Relaxed surfaces of MoO3 (P213)

Miller indices refer to the conventional cell with roughly a = 10.3 Å. A slab's termination, or an adsorbate's site, needn't be the most stable one. Unless it was free, the lattice is the bulk crystal's, which may come from another functional.

A (100) slab with H added as an adsorbate (1 H, 16 Mo and 48 O atoms, net moment 1 μB), relaxed in r2SCAN+U with the first 20 atoms held:
65
Lattice="10.3275 0 0 0 10.3275 0 0 0 25.074" pbc="T T F"
O 7.605 4.592 5.825
O 5.683 2.75 6.031
O 9.197 1.325 6.144
O 2.349 5.315 6.245
O 0.792 9.561 6.344
O 5.051 5.382 6.692
Mo 6.472 3.963 6.888
Mo 3.468 5.992 7.29
O 2.839 7.794 7.328
Mo 8.931 1.533 7.784
Mo 1.483 8.989 7.759
O 7.659 2.799 7.99
O 0.121 1.989 8.61
O 7.007 5.35 8.555
O 5.147 7.247 8.612
O 8.498 10.281 8.576
O 2.086 0.081 8.713
O 0.204 8.325 8.749
O 5.161 3.405 8.753
O 3.157 5.222 8.843
O 2.66 2.772 9.541
O 7.785 7.823 9.473
Mo 6.372 6.58 9.601
Mo 1.528 1.387 10.094
Mo 4.16 3.851 10.067
Mo 8.986 9.203 10.154
O 10.303 0.033 10.481
O 5.201 5.343 10.558
O 0.663 2.817 11.331
O 7.787 5.93 11.307
O 5.773 7.922 11.299
O 7.775 9.751 11.284
O 2.476 0.84 11.428
O 4.51 2.736 11.408
O 9.662 7.836 11.361
O 2.574 4.716 11.454
O 5.103 0.202 12.061
O 0.017 5.315 12.294
Mo 1.315 4.045 12.418
Mo 8.817 6.644 12.478
Mo 6.098 9.112 12.529
Mo 3.928 1.578 13.061
O 7.724 7.85 13.153
O 2.556 2.796 13.305
O 7.234 0.119 13.783
O 5.204 8.628 13.932
O 5.238 2.158 13.995
O 10.224 3.293 14.047
O 8.301 5.308 14.002
O 3.386 0.266 14.088
O 10.303 7.287 14.097
O 1.904 5.334 14.159
O 2.658 8.061 14.794
Mo 1.413 6.81 14.939
Mo 8.903 3.95 14.973
Mo 6.973 0.898 15.325
O 7.568 2.708 15.332
Mo 3.958 9.287 15.769
O 5.379 0.334 15.964
O 8.097 0.203 16.357
O 9.54 4.583 16.426
O 4.696 8.055 16.649
O 1.043 6.501 16.707
O 2.828 9.949 16.82
H 0.371 5.809 16.915

A (100) slab with H added as an adsorbate (1 H, 16 Mo and 48 O atoms, net moment 1 μB), relaxed in r2SCAN+U with the first 20 atoms held:
65
Lattice="10.3275 0 0 0 10.3275 0 0 0 25.074" pbc="T T F"
O 7.605 4.592 5.825
O 5.683 2.75 6.031
O 9.197 1.325 6.144
O 2.349 5.315 6.245
O 0.792 9.561 6.344
O 5.051 5.382 6.692
Mo 6.472 3.963 6.888
Mo 3.468 5.992 7.29
O 2.839 7.794 7.328
Mo 8.931 1.533 7.784
Mo 1.483 8.989 7.759
O 7.659 2.799 7.99
O 0.121 1.989 8.61
O 7.007 5.35 8.555
O 5.147 7.247 8.612
O 8.498 10.281 8.576
O 2.086 0.081 8.713
O 0.204 8.325 8.749
O 5.161 3.405 8.753
O 3.157 5.222 8.843
O 7.778 7.875 9.415
O 2.632 2.688 9.477
Mo 6.445 6.656 9.559
Mo 1.575 1.417 10.029
Mo 4.262 3.949 10.114
Mo 9.015 9.244 10.246
O 0.007 0.101 10.484
O 5.261 5.346 10.61
O 0.662 2.705 11.25
O 7.829 5.888 11.234
O 2.53 0.815 11.336
O 2.563 4.598 11.323
O 5.772 7.896 11.265
O 9.632 7.92 11.338
O 7.745 9.846 11.256
O 4.537 2.749 11.369
O 5.148 0.186 12.119
O 0.051 5.228 12.201
Mo 1.323 3.958 12.365
Mo 8.8 6.535 12.478
Mo 6.162 8.983 12.579
Mo 3.997 1.466 13.03
O 7.655 7.894 13.122
O 2.559 2.715 13.186
O 7.217 0.084 13.854
O 5.132 8.581 13.917
O 5.227 2.122 14.023
O 10.203 3.231 13.974
O 8.217 5.234 13.965
O 1.949 5.261 14.032
O 3.356 0.233 14.088
O 10.282 7.156 14.06
O 2.616 8.003 14.715
Mo 8.889 3.891 14.916
Mo 1.429 6.711 14.859
O 7.567 2.663 15.343
Mo 6.922 0.864 15.377
Mo 3.919 9.227 15.748
O 5.313 0.277 15.988
O 9.556 4.554 16.341
O 8.023 0.179 16.441
O 1.133 6.365 16.632
O 4.632 7.962 16.603
H 0.438 5.698 16.847
O 2.745 9.836 16.782

A (100) slab with H added as an adsorbate (1 H, 16 Mo and 48 O atoms, net moment 1 μB), relaxed in r2SCAN+U with the first 20 atoms held:
65
Lattice="10.3275 0 0 0 10.3275 0 0 0 25.074" pbc="T T F"
O 7.605 4.592 5.825
O 5.683 2.75 6.031
O 9.197 1.325 6.144
O 2.349 5.315 6.245
O 0.792 9.561 6.344
O 5.051 5.382 6.692
Mo 6.472 3.963 6.888
Mo 3.468 5.992 7.29
O 2.839 7.794 7.328
Mo 8.931 1.533 7.784
Mo 1.483 8.989 7.759
O 7.659 2.799 7.99
O 0.121 1.989 8.61
O 7.007 5.35 8.555
O 5.147 7.247 8.612
O 8.498 10.281 8.576
O 2.086 0.081 8.713
O 0.204 8.325 8.749
O 5.161 3.405 8.753
O 3.157 5.222 8.843
O 7.787 7.863 9.374
O 2.638 2.69 9.455
Mo 6.45 6.659 9.557
Mo 1.561 1.453 10.033
Mo 4.262 3.95 10.111
Mo 9.045 9.214 10.213
O 0.011 0.081 10.471
O 5.259 5.348 10.612
O 0.684 2.685 11.241
O 5.851 7.91 11.241
O 7.751 9.799 11.246
O 2.526 0.822 11.334
O 7.787 5.953 11.322
O 9.628 7.889 11.281
O 4.504 2.744 11.36
O 2.565 4.577 11.351
O 5.044 0.17 11.962
O 0.011 5.2 12.076
Mo 1.307 3.989 12.397
Mo 6.122 9.151 12.447
Mo 8.902 6.5 12.5
Mo 3.859 1.454 13.012
O 2.491 2.666 13.224
O 7.717 7.918 13.292
O 7.18 0.183 13.682
O 10.123 3.144 13.843
O 0.079 7.32 13.76
O 5.159 2.09 13.933
O 5.269 8.63 13.86
O 3.339 0.161 14.042
O 1.795 5.109 14.008
O 8.443 5.414 14.128
H 7.493 7.712 14.21
Mo 1.44 6.737 14.741
O 2.855 7.865 14.694
Mo 8.926 3.846 14.908
Mo 6.875 0.954 15.231
O 7.428 2.777 15.181
Mo 4.001 9.11 15.729
O 5.33 0.287 15.876
O 8.046 0.322 16.253
O 0.928 6.557 16.328
O 9.649 4.156 16.388
O 4.887 7.973 16.599
O 2.853 9.699 16.8

A (100) slab with H added as an adsorbate (1 H, 16 Mo and 48 O atoms, net moment 1 μB), relaxed in r2SCAN+U with the first 20 atoms held:
65
Lattice="10.3275 0 0 0 10.3275 0 0 0 25.074" pbc="T T F"
O 7.605 4.592 5.825
O 5.683 2.75 6.031
O 9.197 1.325 6.144
O 2.349 5.315 6.245
O 0.792 9.561 6.344
O 5.051 5.382 6.692
Mo 6.472 3.963 6.888
Mo 3.468 5.992 7.29
O 2.839 7.794 7.328
Mo 8.931 1.533 7.784
Mo 1.483 8.989 7.759
O 7.659 2.799 7.99
O 0.121 1.989 8.61
O 7.007 5.35 8.555
O 5.147 7.247 8.612
O 8.498 10.281 8.576
O 2.086 0.081 8.713
O 0.204 8.325 8.749
O 5.161 3.405 8.753
O 3.157 5.222 8.843
O 2.656 2.758 9.542
O 7.79 7.82 9.487
Mo 6.356 6.562 9.612
Mo 1.519 1.37 10.115
Mo 4.148 3.831 10.065
Mo 8.962 9.208 10.133
O 10.296 0.032 10.479
O 5.203 5.334 10.559
O 7.811 5.936 11.318
O 5.773 7.901 11.303
O 7.774 9.746 11.288
O 2.492 0.815 11.428
O 4.507 2.731 11.408
O 0.676 2.779 11.37
O 2.557 4.72 11.42
O 9.682 7.843 11.356
O 5.098 0.175 12.075
O 10.3 5.247 12.292
Mo 1.333 4.052 12.421
Mo 8.858 6.677 12.468
Mo 6.09 9.079 12.548
Mo 3.908 1.529 13.065
O 7.724 7.846 13.155
O 2.547 2.763 13.298
O 7.214 0.09 13.81
O 5.186 8.587 13.935
O 5.226 2.109 14.004
O 8.226 5.257 14.026
O 3.356 0.236 14.095
O 10.102 3.262 14.136
O 1.876 5.223 14.118
O 10.242 7.195 14.065
O 2.64 8.006 14.828
Mo 1.377 6.72 14.922
Mo 8.801 3.95 15.014
Mo 6.882 0.899 15.322
O 7.467 2.757 15.338
Mo 3.891 9.196 15.791
O 5.328 0.281 15.955
O 8.027 0.298 16.392
O 0.942 6.329 16.543
O 9.412 4.607 16.579
H 10.158 5.289 16.721
O 4.692 8.02 16.689
O 2.807 9.901 16.86

A (100) slab with H added as an adsorbate (1 H, 16 Mo and 48 O atoms, net moment 1 μB), relaxed in r2SCAN+U with the first 20 atoms held:
65
Lattice="10.3275 0 0 0 10.3275 0 0 0 25.074" pbc="T T F"
O 7.605 4.592 5.825
O 5.683 2.75 6.031
O 9.197 1.325 6.144
O 2.349 5.315 6.245
O 0.792 9.561 6.344
O 5.051 5.382 6.692
Mo 6.472 3.963 6.888
Mo 3.468 5.992 7.29
O 2.839 7.794 7.328
Mo 8.931 1.533 7.784
Mo 1.483 8.989 7.759
O 7.659 2.799 7.99
O 0.121 1.989 8.61
O 7.007 5.35 8.555
O 5.147 7.247 8.612
O 8.498 10.281 8.576
O 2.086 0.081 8.713
O 0.204 8.325 8.749
O 5.161 3.405 8.753
O 3.157 5.222 8.843
O 7.777 7.872 9.419
O 2.629 2.684 9.482
Mo 6.442 6.651 9.563
Mo 1.57 1.418 10.042
Mo 4.261 3.943 10.112
Mo 9.001 9.251 10.239
O 0 0.099 10.483
O 5.257 5.344 10.61
O 2.537 0.802 11.336
O 0.671 2.683 11.27
O 2.549 4.623 11.296
O 7.814 5.902 11.256
O 5.757 7.892 11.26
O 9.629 7.921 11.336
O 7.738 9.848 11.256
O 4.526 2.751 11.373
O 5.122 0.178 12.122
O 0.009 5.184 12.174
Mo 1.335 3.992 12.354
Mo 8.802 6.578 12.483
Mo 6.126 8.974 12.583
Mo 3.945 1.437 13.038
O 7.634 7.912 13.122
O 2.536 2.694 13.179
O 7.173 0.07 13.883
O 5.098 8.551 13.912
O 5.19 2.079 14.048
O 1.905 5.155 13.99
O 8.133 5.227 13.979
O 10.207 7.089 14.031
O 3.3 0.208 14.081
O 10.052 3.243 14.085
O 2.592 7.954 14.73
Mo 1.382 6.635 14.836
Mo 8.752 3.929 14.97
O 7.425 2.753 15.332
Mo 6.786 0.896 15.36
Mo 3.832 9.137 15.758
O 5.234 0.22 15.97
O 7.915 0.347 16.476
O 9.367 4.611 16.525
O 1.012 6.212 16.464
O 4.596 7.929 16.647
H 10.161 5.234 16.652
O 2.69 9.792 16.8

A (100) slab with H added as an adsorbate (1 H, 16 Mo and 48 O atoms, net moment 1 μB), relaxed in r2SCAN+U with the first 20 atoms held:
65
Lattice="10.3275 0 0 0 10.3275 0 0 0 25.074" pbc="T T F"
O 7.605 4.592 5.825
O 5.683 2.75 6.031
O 9.197 1.325 6.144
O 2.349 5.315 6.245
O 0.792 9.561 6.344
O 5.051 5.382 6.692
Mo 6.472 3.963 6.888
Mo 3.468 5.992 7.29
O 2.839 7.794 7.328
Mo 8.931 1.533 7.784
Mo 1.483 8.989 7.759
O 7.659 2.799 7.99
O 0.121 1.989 8.61
O 7.007 5.35 8.555
O 5.147 7.247 8.612
O 8.498 10.281 8.576
O 2.086 0.081 8.713
O 0.204 8.325 8.749
O 5.161 3.405 8.753
O 3.157 5.222 8.843
O 7.766 7.815 9.426
O 2.578 2.681 9.554
Mo 6.418 6.618 9.583
Mo 1.529 1.326 10.117
Mo 4.206 3.89 10.089
Mo 8.976 9.227 10.143
O 0.116 0.108 10.48
O 5.193 5.316 10.59
O 7.793 5.9 11.31
O 5.803 7.864 11.304
O 7.816 9.725 11.313
O 2.591 0.811 11.401
O 0.673 2.659 11.383
O 4.514 2.732 11.389
O 2.507 4.623 11.356
O 9.719 7.787 11.39
O 5.14 0.131 12.081
O 10.281 5.158 12.274
Mo 1.315 3.982 12.416
Mo 8.862 6.644 12.445
Mo 6.109 9.023 12.576
Mo 3.919 1.48 13.037
O 7.723 7.8 13.165
O 2.555 2.71 13.277
O 7.218 0.023 13.846
O 5.167 8.533 13.934
O 5.241 2.06 13.978
O 1.926 5.178 14.039
O 8.199 5.187 14.013
O 3.358 0.197 14.075
O 10.228 7.082 14.091
O 10.125 3.243 14.163
O 2.612 7.979 14.81
Mo 1.399 6.643 14.898
Mo 8.793 3.911 15.018
Mo 6.857 0.859 15.338
O 7.468 2.706 15.336
Mo 3.852 9.175 15.783
O 5.289 0.253 15.951
O 7.975 0.268 16.44
O 1.015 6.203 16.516
O 9.359 4.595 16.596
H 10.142 5.229 16.729
O 4.646 7.999 16.688
O 2.757 9.879 16.841

A (100) slab with H added as an adsorbate (1 H, 16 Mo and 48 O atoms, net moment 1 μB), relaxed in r2SCAN+U with the first 20 atoms held:
65
Lattice="10.3275 0 0 0 10.3275 0 0 0 25.074" pbc="T T F"
O 7.605 4.592 5.825
O 5.683 2.75 6.031
O 9.197 1.325 6.144
O 2.349 5.315 6.245
O 0.792 9.561 6.344
O 5.051 5.382 6.692
Mo 6.472 3.963 6.888
Mo 3.468 5.992 7.29
O 2.839 7.794 7.328
Mo 8.931 1.533 7.784
Mo 1.483 8.989 7.759
O 7.659 2.799 7.99
O 0.121 1.989 8.61
O 7.007 5.35 8.555
O 5.147 7.247 8.612
O 8.498 10.281 8.576
O 2.086 0.081 8.713
O 0.204 8.325 8.749
O 5.161 3.405 8.753
O 3.157 5.222 8.843
O 7.801 7.865 9.37
O 2.638 2.691 9.454
Mo 6.457 6.665 9.55
Mo 1.563 1.452 10.032
Mo 4.26 3.959 10.106
Mo 9.05 9.206 10.225
O 0.012 0.077 10.475
O 5.256 5.353 10.606
O 5.836 7.925 11.211
O 7.75 9.796 11.247
O 2.524 0.828 11.332
O 0.687 2.696 11.25
O 2.565 4.586 11.338
O 7.782 5.957 11.267
O 9.624 7.893 11.321
O 4.509 2.754 11.363
O 5.058 0.197 11.952
O 0.01 5.21 12.093
Mo 1.316 3.996 12.396
Mo 6.104 9.15 12.432
Mo 8.865 6.47 12.491
Mo 3.9 1.495 13.007
O 2.518 2.694 13.22
O 7.659 7.869 13.278
O 7.172 0.14 13.697
O 5.217 8.623 13.82
O 5.194 2.112 13.94
O 10.144 3.155 13.859
O 10.243 7.181 13.933
O 3.356 0.194 14.024
O 1.834 5.128 13.997
O 8.249 5.252 13.981
H 7.415 7.657 14.188
O 2.723 7.959 14.583
Mo 1.42 6.717 14.774
Mo 8.884 3.817 14.878
Mo 6.898 0.832 15.288
O 7.517 2.626 15.322
Mo 3.91 9.127 15.673
O 5.304 0.249 15.883
O 8.013 0.066 16.279
O 9.597 4.361 16.294
O 1.127 6.519 16.411
O 4.744 7.925 16.509
O 2.781 9.726 16.758

A (100) slab with H added as an adsorbate (1 H, 16 Mo and 48 O atoms, net moment 1 μB), relaxed in r2SCAN+U with the first 20 atoms held:
65
Lattice="10.3275 0 0 0 10.3275 0 0 0 25.074" pbc="T T F"
O 7.605 4.592 5.825
O 5.683 2.75 6.031
O 9.197 1.325 6.144
O 2.349 5.315 6.245
O 0.792 9.561 6.344
O 5.051 5.382 6.692
Mo 6.472 3.963 6.888
Mo 3.468 5.992 7.29
O 2.839 7.794 7.328
Mo 8.931 1.533 7.784
Mo 1.483 8.989 7.759
O 7.659 2.799 7.99
O 0.121 1.989 8.61
O 7.007 5.35 8.555
O 5.147 7.247 8.612
O 8.498 10.281 8.576
O 2.086 0.081 8.713
O 0.204 8.325 8.749
O 5.161 3.405 8.753
O 3.157 5.222 8.843
O 7.821 7.863 9.359
O 2.645 2.695 9.45
Mo 6.462 6.666 9.552
Mo 1.564 1.466 10.041
Mo 4.255 3.962 10.101
Mo 9.041 9.211 10.2
O 0.013 0.061 10.469
O 5.253 5.352 10.6
O 0.682 2.692 11.228
O 7.79 5.988 11.236
O 5.812 7.925 11.187
O 7.778 9.78 11.244
O 2.532 0.817 11.319
O 2.536 4.612 11.332
O 4.504 2.763 11.369
O 9.626 7.865 11.36
O 5.065 0.202 11.951
O 10.3 5.227 12.087
Mo 1.262 4.048 12.373
Mo 8.743 6.632 12.536
Mo 6.042 9.118 12.457
Mo 3.877 1.519 12.991
O 7.637 7.841 13.12
O 2.518 2.695 13.198
O 7.142 0.031 13.731
O 10.087 3.127 13.785
O 8.192 5.201 13.824
O 5.097 8.575 13.779
O 3.298 0.185 13.981
O 5.166 2.086 13.964
O 1.774 5.061 14.023
O 10.148 7.102 13.99
O 2.6 7.888 14.623
Mo 8.814 3.795 14.779
Mo 1.341 6.638 14.836
Mo 6.879 0.78 15.305
O 7.483 2.59 15.267
Mo 3.713 9.262 15.593
O 5.32 0.185 15.944
O 9.521 4.395 16.177
O 8.031 0.09 16.311
O 1.074 6.455 16.479
O 4.623 7.854 16.503
O 2.6 9.886 16.655
H 5.396 8.102 17.022

A (100) slab (16 Mo and 48 O atoms), relaxed in r2SCAN+U with the first 20 atoms held:
64
Lattice="10.3275 0 0 0 10.3275 0 0 0 25.074" pbc="T T F"
O 7.605 4.592 5.825
O 5.683 2.75 6.031
O 9.197 1.325 6.144
O 2.349 5.315 6.245
O 0.792 9.561 6.344
O 5.051 5.382 6.692
Mo 6.472 3.963 6.888
Mo 3.468 5.992 7.29
O 2.839 7.794 7.328
Mo 8.931 1.533 7.784
Mo 1.483 8.989 7.759
O 7.659 2.799 7.99
O 0.121 1.989 8.61
O 7.007 5.35 8.555
O 5.147 7.247 8.612
O 8.498 10.281 8.576
O 2.086 0.081 8.713
O 0.204 8.325 8.749
O 5.161 3.405 8.753
O 3.157 5.222 8.843
O 7.815 7.862 9.363
O 2.644 2.691 9.451
Mo 6.457 6.662 9.554
Mo 1.564 1.464 10.044
Mo 4.258 3.958 10.106
Mo 9.042 9.209 10.196
O 0.013 0.062 10.469
O 5.259 5.351 10.604
O 0.683 2.695 11.23
O 7.795 5.981 11.238
O 5.814 7.922 11.199
O 7.78 9.775 11.246
O 2.529 0.822 11.33
O 2.539 4.611 11.319
O 9.636 7.861 11.343
O 4.504 2.759 11.365
O 5.059 0.187 11.968
O 10.307 5.227 12.094
Mo 1.276 4.046 12.371
Mo 8.756 6.629 12.526
Mo 6.057 9.118 12.463
Mo 3.866 1.505 13.015
O 7.663 7.849 13.108
O 2.509 2.705 13.207
O 7.162 0.052 13.726
O 10.123 3.167 13.821
O 5.148 8.567 13.812
O 8.232 5.242 13.854
O 3.315 0.196 14.016
O 5.178 2.091 13.952
O 1.822 5.127 13.986
O 10.19 7.155 13.959
O 2.648 7.975 14.579
Mo 8.839 3.825 14.81
Mo 1.385 6.702 14.783
O 7.489 2.622 15.241
Mo 6.858 0.822 15.279
Mo 3.843 9.137 15.678
O 5.27 0.221 15.876
O 9.525 4.4 16.227
O 7.972 0.139 16.325
O 1.122 6.486 16.422
O 4.625 7.918 16.533
O 2.713 9.769 16.743
